Relaxed surfaces of Sb4Se5S (P21)

Miller indices refer to the conventional cell with roughly a = 13.0 Å, b = 10.6 Å, c = 4.2 Å, beta = 90.5°. A slab's termination, or an adsorbate's site, needn't be the most stable one. Unless it was free, the lattice is the bulk crystal's, which may come from another functional.

A (010) slab (2 S, 8 Sb and 10 Se atoms), relaxed in r2SCAN+rVV10 with the first 9 atoms held:
20
Lattice="4.2789 0 0 0.1234 12.9595 0 0 0 22.643" pbc="T T F"
Sb 1.52 0.144 9.469
Sb 1.604 9.556 9.521
Se 3.252 1.952 10.247
Se 3.285 7.686 10.39
Se 3.329 11.71 12.253
Se 3.238 4.59 12.393
Sb 0.709 9.83 13.115
Sb 0.676 6.401 13.185
Se 1.21 1.681 13.378
Se 1.099 1.217 7.149
Se 1.116 8.408 7.271
Sb 3.706 3.064 7.974
Sb 3.73 6.549 8.108
Se 3.183 11.263 8.275
S 0.912 4.786 9.123
S 3.492 8.183 14.24
Sb 2.866 12.824 14.542
Sb 2.768 3.469 14.658
Se 1.189 10.968 15.371
Se 1.077 5.303 15.496

A (101) slab (6 S, 24 Sb and 30 Se atoms), relaxed in r2SCAN+rVV10 with the first 20 atoms held:
60
Lattice="10.2263 0 0 0 13.6868 0 0 0 25.2238" pbc="T T F"
Se 9.293 5.353 11.225
Se 2.054 11.706 11.192
Se 6.043 12.158 11.2
S 2.941 4.829 11.266
Sb 6.975 6.279 12.005
Sb 8.372 13.061 11.979
Sb 1.792 2.775 12.147
Sb 3.311 9.565 12.141
Se 4.036 1.518 12.186
Se 1.07 8.299 12.175
Se 6.183 4.012 13.048
Se 9.15 10.793 13.038
Sb 8.424 2.746 13.083
Sb 6.905 9.536 13.076
Sb 1.861 6.032 13.219
Sb 3.259 12.936 13.245
Se 0.93 0.152 14.024
Se 7.167 0.604 14.032
Se 4.179 6.958 13.999
S 8.054 7.482 13.958
Se 9.609 6.588 7.33
Se 2.028 13.23 7.298
Se 5.694 13.464 7.272
S 3.013 6.332 7.455
Se 3.925 3.021 7.585
Se 1.195 9.794 7.553
Sb 7.918 0.771 7.959
Sb 7.403 7.65 7.958
Sb 3.044 11.217 8.52
Sb 2.087 4.402 8.605
Sb 3.589 0.849 8.942
Se 6.283 5.499 8.995
Sb 1.567 7.67 8.97
Sb 6.851 10.915 9.035
Se 9.044 12.293 8.96
Sb 8.482 4.134 9.053
Se 4.09 8.505 9.923
S 8.166 8.945 9.932
Se 1.023 1.684 9.951
Se 7.041 2.081 10.042
Se 1.928 10.23 15.182
S 3.053 3.366 15.292
Se 9.203 3.805 15.301
Se 6.137 10.626 15.272
Sb 1.738 1.395 16.188
Se 1.17 6.812 16.229
Sb 3.369 8.176 16.171
Se 3.931 0.017 16.264
Sb 6.68 4.64 16.254
Sb 8.702 11.461 16.282
Sb 7.2 7.908 16.619
Sb 8.157 1.094 16.704
Sb 2.29 4.66 17.265
Sb 2.805 11.539 17.264
Se 9.038 9.29 17.638
Se 6.309 2.517 17.671
S 8.126 5.978 17.769
Se 4.495 5.722 17.893
Se 7.141 12.767 17.926
Se 0.58 12.533 17.952

A (111) slab (6 S, 24 Sb and 30 Se atoms), relaxed in r2SCAN+rVV10 with the first 25 atoms held:
60
Lattice="11.0854 0 0 1.6993 13.5809 0 0 0 26.5949" pbc="T T F"
Sb 10.502 4.227 11.245
S 4.716 5.663 11.303
Se 3.088 9.364 11.459
Se 12.188 12.126 11.47
Se 8.731 2.291 11.664
Sb 3.078 3.798 11.699
S 10.43 9.009 11.922
Sb 5.325 10.36 12.252
Se 8.511 12.575 12.384
Se 4.979 2.294 12.562
Sb 3.155 7.071 12.721
Se 1.272 1.381 13.125
Sb 3.593 0.181 13.259
Sb 8.347 6.67 13.475
Se 10.655 5.448 13.604
Sb 10.487 13.238 13.965
Se 6.953 4.56 14.154
Se 5.124 7.758 14.3
Sb 8.295 9.959 14.446
Se 3.127 11.406 14.673
Sb 8.851 3.047 15.011
S 3.064 4.483 15.069
Se 1.436 8.184 15.225
Se 10.536 10.946 15.236
Sb 1.427 2.618 15.465
Se 4.67 0.293 7.278
Se 4.986 10.515 7.367
S 6.411 6.867 7.782
Se 6.734 3.515 8.398
Sb 4.817 5.141 8.533
Se 8.191 0.023 8.685
Sb 6.611 11.847 8.781
Sb 4.847 8.421 8.897
Se 3.084 2.65 9.386
Sb 5.552 1.477 9.462
Sb 10.297 7.733 9.838
Sb 10.157 0.779 10.064
Se 1.338 6.419 10.095
Se 8.573 5.823 10.572
Se 6.761 8.97 10.563
Sb 9.907 11.205 10.627
Se 4.754 12.532 10.729
Se 6.945 1.163 15.483
S 8.763 7.901 15.908
Sb 3.716 9.078 16.092
Se 6.865 11.378 16.11
Se 3.319 1.026 16.209
Se 10.498 0.395 16.627
Sb 1.757 5.944 16.611
Sb 3.265 12.707 16.895
Se 8.88 4.171 17.332
Sb 6.433 5.321 17.265
Sb 8.789 11.93 17.782
Sb 7.076 8.504 17.856
Se 3.72 6.769 17.963
Sb 7.131 1.673 18.246
Se 5.238 3.347 18.418
Se 7.128 13.455 19.071
S 7.306 6.559 19.252
Se 8.736 9.789 19.257

A (120) slab (6 S, 24 Sb and 30 Se atoms), relaxed in r2SCAN+rVV10 with the first 40 atoms held:
60
Lattice="4.2789 0 0 0.2468 27.8633 0 0 0 32.7298" pbc="T T F"
Se 3.315 25.177 11.896
Se 1.288 22.109 12.048
Sb 0.709 9.801 12.184
Sb 1.766 27.317 12.347
Se 3.252 1.42 12.407
Sb 2.883 13.117 12.453
Se 3.238 4.663 13.435
Sb 3.849 20.715 13.449
Sb 0.676 6.638 13.507
Sb 1.728 24.036 13.697
Se 1.15 11.721 13.84
S 3.493 8.678 13.863
Se 1.197 15.435 14.531
Sb 3.816 17.501 14.643
S 1.033 19.468 15.102
Se 3.409 22.615 15.192
Se 1.21 2.317 15.419
Se 3.453 27.042 15.448
Sb 2.798 4.381 15.955
Se 1.117 6.439 16.077
Se 3.192 13.122 16.653
Se 1.164 10.054 16.805
Sb 0.833 25.61 16.94
Sb 1.643 15.262 17.103
Sb 2.759 1.062 17.209
Se 3.375 17.229 17.163
Sb 3.726 8.66 18.206
Se 3.361 20.471 18.191
Sb 0.8 22.446 18.263
Sb 1.604 11.981 18.453
S 3.616 24.486 18.619
Se 1.274 27.529 18.596
Se 1.073 3.38 19.287
Sb 3.693 5.445 19.399
S 0.909 7.413 19.858
Se 3.285 10.56 19.948
Se 3.329 14.987 20.205
Se 1.334 18.126 20.175
Sb 2.921 20.189 20.712
Se 1.24 22.248 20.833
Se 1.276 6.332 7.411
Se 3.451 9.503 7.512
Sb 1.44 8.48 8.826
Sb 3.804 5.07 8.943
Se 1.352 27.48 9.804
Sb 3.755 1.685 9.895
S 1.001 3.612 10.436
Se 3.404 6.938 10.645
Se 3.345 11.306 10.695
Sb 0.65 13.471 21.775
Sb 2.82 16.818 21.947
Se 3.359 5.254 21.988
Sb 1.24 3.696 22.18
Se 3.129 8.369 22.632
Sb 0.668 10.235 23.031
S 3.468 12.336 23.419
Se 1.142 15.405 23.402
Se 1.126 5.487 24.499
Sb 2.787 7.506 25.047
Se 1.017 9.548 25.494
